Relaxed surfaces of Sc2TeO6 (P321)

Miller indices refer to the conventional cell with roughly a = 8.7 Å, c = 4.8 Å. A slab's termination, or an adsorbate's site, needn't be the most stable one. Unless it was free, the lattice is the bulk crystal's, which may come from another functional.

A (11-21) slab (72 O, 24 Sc and 12 Te atoms), relaxed in r2SCAN with the first 44 atoms held:
108
Lattice="9.9956 0 0 -1.5262 9.8784 0 0 0 27.6024" pbc="T T F"
Te 7.319 0.764 11.448
Te -0.375 7.335 11.43
O 2.71 2.107 11.596
O -0.752 5.463 11.661
O 5.233 8.827 11.765
Sc 7.477 4.398 11.858
Sc 3.205 8.061 11.858
O 1.376 6.923 12.118
Sc 0.89 1.038 12.222
O 8.97 0.253 12.292
O 5.386 3.836 12.255
Sc 4.599 1.942 12.39
Sc 1.217 4.842 12.39
O 6.4 6.073 12.796
Sc 6.913 8.064 12.776
O 2.554 9.748 12.87
O 0.354 3.008 12.959
O 6.562 1.314 13.128
Te 4.629 5.399 13.059
O -1.05 7.71 13.194
O 2.969 4.516 13.415
O 3.983 7.092 13.675
O 7.925 3.925 13.928
O 1.673 0.501 14.064
O 0.297 5.236 14.337
O 3.94 2 14.388
O 6.324 8.769 14.615
Te 3.465 0.156 14.669
Te -0.363 3.463 14.687
O 5.025 4.807 14.835
O 1.563 8.162 14.9
O 9.073 1.648 15.004
Sc 7.045 0.882 15.097
Sc -0.204 7.097 15.097
O 3.69 9.622 15.357
O 1.288 2.953 15.531
Sc 3.205 3.738 15.461
O 7.7 6.535 15.494
Sc 6.913 4.641 15.629
Sc 3.531 7.541 15.629
Sc 0.758 0.885 16.015
O -1.281 8.772 16.035
O 6.395 2.569 16.109
O 2.669 5.707 16.198
O 1.679 8.368 7.473
O 5.547 4.813 7.602
O 3.989 9.791 7.814
O 7.775 6.422 7.917
O 1.585 3.393 8.183
O 7.029 2.703 8.265
Te 7.251 4.678 8.303
Te 3.309 8.115 8.331
O 2.862 6.194 8.426
O -1.417 9.401 8.353
O 9.071 4.136 8.568
O 5.052 7.471 8.727
Sc 5.206 1.658 8.759
Sc 0.958 5.278 8.763
O 3.059 1.108 8.945
Sc 7.189 8.201 8.962
Sc 0.422 9.164 8.978
Sc 8.927 1.978 9.102
Sc 4.527 5.381 9.41
O 4.087 3.358 9.489
O 0.199 7.03 9.606
O 7.93 0.289 9.682
Te 2.31 2.666 9.764
O 6.602 4.978 10.029
O 2.661 8.567 9.992
O 0.636 1.81 10.174
O 1.724 4.415 10.446
O 5.605 1.24 10.681
O 7.808 7.646 10.812
O 8.003 2.516 10.967
O 0.036 9.181 11.085
O 4.058 6.074 11.314
O 8.869 4.02 16.343
Te 6.962 8.098 16.309
O 2.789 0.518 16.441
O 5.29 7.199 16.599
O 6.284 9.784 16.916
O 0.248 6.661 17.084
O 3.966 3.11 17.254
O 2.66 7.958 17.534
O 6.247 4.685 17.594
O 0.21 1.597 17.777
Te 1.933 6.188 17.945
Te 5.816 2.848 17.977
O 7.359 7.519 18.061
O 1.386 4.364 18.215
Sc 2.071 9.795 18.239
O 5.388 0.941 18.284
Sc 9.291 3.693 18.493
Sc 5.409 6.587 18.608
O 7.526 2.381 18.668
O 3.575 5.628 18.795
Sc 7.365 0.135 18.923
Sc -0.758 7.084 18.892
O 0.034 9.214 18.958
Sc 3.076 3.524 19.095
O 8.705 5.301 19.287
Te 0.741 0.986 19.447
O 2.639 1.498 19.367
O 5.103 8.303 19.39
O 1.185 6.839 19.509
O 5.001 3.341 19.603
O 9.18 0.104 19.966
O 0.379 2.651 20.175

A (10-10) slab (36 O, 12 Sc and 6 Te atoms), relaxed in r2SCAN:
54
Lattice="4.8098 0 0 0 8.7623 0 0 0 29.4122" pbc="T T F"
O 1.721 1.497 7.46
O 1.301 4.511 7.535
O 1.305 7.572 7.467
Sc 0.281 5.968 8.177
Te 2.307 0.044 8.446
Sc 2.269 3.206 8.528
O 3.443 7.366 9.023
O 3.541 1.314 9.213
O 3.749 4.513 9.297
O 1.295 8.638 10.022
O 1.058 5.728 10.086
O 1.056 2.934 10.178
Sc 4.762 1.151 10.926
Te 4.788 4.349 10.891
Sc 2.466 6.955 10.905
O 3.748 2.916 11.606
O 3.746 5.665 11.815
O 3.496 8.576 11.858
O 1.029 4.457 12.494
O 1.342 1.333 12.611
O 1.36 7.316 12.674
Sc 2.388 3.067 13.144
Te 2.411 8.732 13.445
Sc 0.009 5.97 13.718
O 3.493 1.421 14.097
O 3.469 4.395 14.371
O 3.499 7.44 14.367
O 1.341 0.014 15.041
O 1.311 3.059 15.045
O 1.317 5.802 15.315
Sc 4.801 1.589 15.694
Te 2.399 4.351 15.967
Sc 2.421 7.449 16.269
O 3.45 2.935 16.739
O 3.468 5.714 16.801
O 3.781 0.076 16.918
O 1.064 1.284 17.597
O 1.314 4.195 17.555
O 1.062 7.297 17.807
Sc 2.344 2.573 18.507
Sc 0.047 5.533 18.486
Te 0.022 8.73 18.522
O 3.754 7.315 19.235
O 3.752 1.347 19.327
O 3.514 4.257 19.39
O 1.06 0.132 20.116
O 1.269 5.695 20.199
O 1.367 2.985 20.389
Sc 2.54 7.587 20.884
Te 2.503 4.425 20.966
Sc 4.529 1.587 21.235
O 3.509 0.13 21.877
O 3.505 3.191 21.945
O 3.088 5.878 21.952

A (10-11) slab (54 O, 18 Sc and 9 Te atoms), relaxed in r2SCAN with the first 32 atoms held:
81
Lattice="8.7623 0 0 4.3811 8.9843 0 0 0 27.1324" pbc="T T F"
O 3.022 1.868 11.512
Sc 6.19 3.862 11.505
O 3.022 5.857 11.497
O 5.789 5.928 11.452
O 5.789 1.797 11.557
O 8.635 5.93 11.793
Sc 7.138 7.526 12.029
Sc 1.286 1.981 12.697
O 5.674 8.778 12.794
O 8.714 8.793 12.818
Te 4.381 1.733 12.87
O 4.542 3.648 12.93
O 11.69 8.542 12.943
O 10.205 4.006 13.012
O 7.447 3.82 13.13
Sc 3.249 5.15 13.536
Te 8.762 5.15 13.536
O 7.447 6.48 13.941
O 2.927 1.757 14.129
O 10.205 6.294 14.059
O 4.542 6.651 14.142
Te 4.381 8.567 14.202
O 5.674 1.522 14.278
O 8.714 1.507 14.254
Sc 10.048 8.319 14.374
Sc 7.138 2.773 15.042
O 8.635 4.37 15.279
O 5.789 8.503 15.514
O 3.022 4.443 15.575
O 5.789 4.372 15.62
Sc 6.19 6.437 15.567
O 11.784 8.432 15.559
O 7.294 8.278 7.539
O 8.423 3.539 7.649
Sc 7.308 5.11 8.286
O 1.616 1.581 8.724
O 5.652 6.302 8.675
O 8.737 6.415 8.741
Sc 5.493 8.575 8.723
O 4.467 1.21 8.795
O 7.871 0.967 8.879
O 2.929 5.967 8.941
Te 8.549 8.367 8.919
Te 8.791 2.582 9.251
Sc 3.231 2.605 9.653
O 10.185 3.781 9.852
O 7.429 3.881 9.873
O 4.612 4.075 9.988
Te 4.365 5.997 10.121
O 10.034 8.097 10.061
O 7.137 8.332 10.143
Sc 10.122 5.81 10.277
O 4.348 7.92 10.252
Sc 7.231 0.295 10.968
O 8.706 1.847 11.077
O 8.689 8.519 15.899
Sc 2.785 1.131 16.175
O 4.329 2.382 16.859
Sc 10.065 4.484 16.924
O 7.388 2.107 16.974
O 1.317 2.277 17.017
Te 4.355 4.326 16.96
O 4.596 6.259 16.967
O 7.45 6.408 17.146
O 10.203 6.563 17.059
Sc 11.971 7.676 17.444
Te 8.797 7.705 17.672
O 3.092 0.092 18.032
O 2.932 4.464 18.14
O 8.794 0.086 18.238
O 10.258 8.84 18.164
Sc 5.818 1.919 18.267
O 5.665 4.061 18.339
Te 8.784 2.096 18.468
O 8.748 4.018 18.462
Sc 7.066 5.513 19.027
O 8.58 6.946 19.351
Sc 6.049 8.674 19.429
O 7.276 2.038 19.589
O 1.275 1.686 19.79
O 5.855 6.809 19.768

A (01-11) slab (54 O, 18 Sc and 9 Te atoms), relaxed in r2SCAN with the first 32 atoms held:
81
Lattice="8.7623 0 0 -4.3811 8.9843 0 0 0 26.9774" pbc="T T F"
O -2.927 7.134 11.144
O 7.32 2.56 11.154
O 1.315 2.374 11.272
Sc 1.625 0.198 11.403
O 4.22 2.482 11.512
Sc 2.572 3.862 11.927
O 4.22 5.243 12.342
Sc 1.625 7.526 12.452
O 1.315 5.351 12.583
O 5.835 0.591 12.711
O -1.442 5.165 12.701
O 0.049 0.371 12.884
O 3.088 0.355 12.861
Sc 7.476 1.981 13.12
Te 4.381 1.719 13.27
O 5.74 3.004 13.728
O 2.974 2.933 13.773
O 0.127 3.241 13.92
Te 0 5.15 13.959
Sc 5.513 5.15 13.959
O 0.127 7.059 13.997
O 2.974 7.367 14.145
O -3.022 7.296 14.19
Te 4.381 8.581 14.647
Sc -1.286 8.319 14.797
O 4.43 0.945 15.033
O 7.47 0.96 15.057
O 1.454 0.724 15.206
O -1.442 5.135 15.216
O 1.315 4.949 15.334
Sc 1.625 2.773 15.465
O 4.22 5.057 15.575
O -0.514 8.945 7.502
Sc 2.794 1.557 8.247
O 1.629 7.192 8.411
O 4.159 2.74 8.476
O 1.27 3.052 8.48
O 7.333 2.548 8.627
Sc 1.28 5.216 8.828
O -0.744 6.415 8.786
O 4.318 6.843 8.871
Te 0.029 8.137 9.094
Sc 3.128 8.422 9.191
O 5.744 0.444 9.596
O 0.301 0.69 9.693
Sc 5.559 2.619 9.778
O 2.986 0.244 9.861
Te -0.037 2.578 9.853
O 5.714 4.758 10.125
O 2.84 4.923 10.142
O 0.097 4.455 10.215
Te 4.374 6.035 10.553
Sc -1.322 5.826 10.707
O 0.203 7.335 10.919
O 3.126 7.469 11.063
Sc 2.514 6.481 15.938
O 4.221 7.83 16.42
Sc 5.994 1.087 16.518
O -1.372 7.903 16.787
O 1.371 7.98 16.819
O 3.041 2.856 16.95
O 0.115 2.984 16.903
O 5.79 3.161 16.864
Sc -1.414 4.562 17.148
Te 4.311 4.299 17.355
O 0.013 5.881 17.688
O 2.828 5.463 17.789
O 5.65 5.619 17.828
Sc -3.055 7.737 17.871
Te 0.024 7.757 18.201
O 4.608 0.669 18.268
O 1.269 0.823 18.429
O 7.304 1.129 18.383
Te -0.018 2.223 18.608
Sc 3.132 1.921 18.798
O 4.21 3.561 19.093
O -0.81 3.866 19.121
Sc 1.23 5.131 19.071
O -1.519 7.771 19.271
O 1.493 3.033 19.559
O 1.156 7.074 19.563
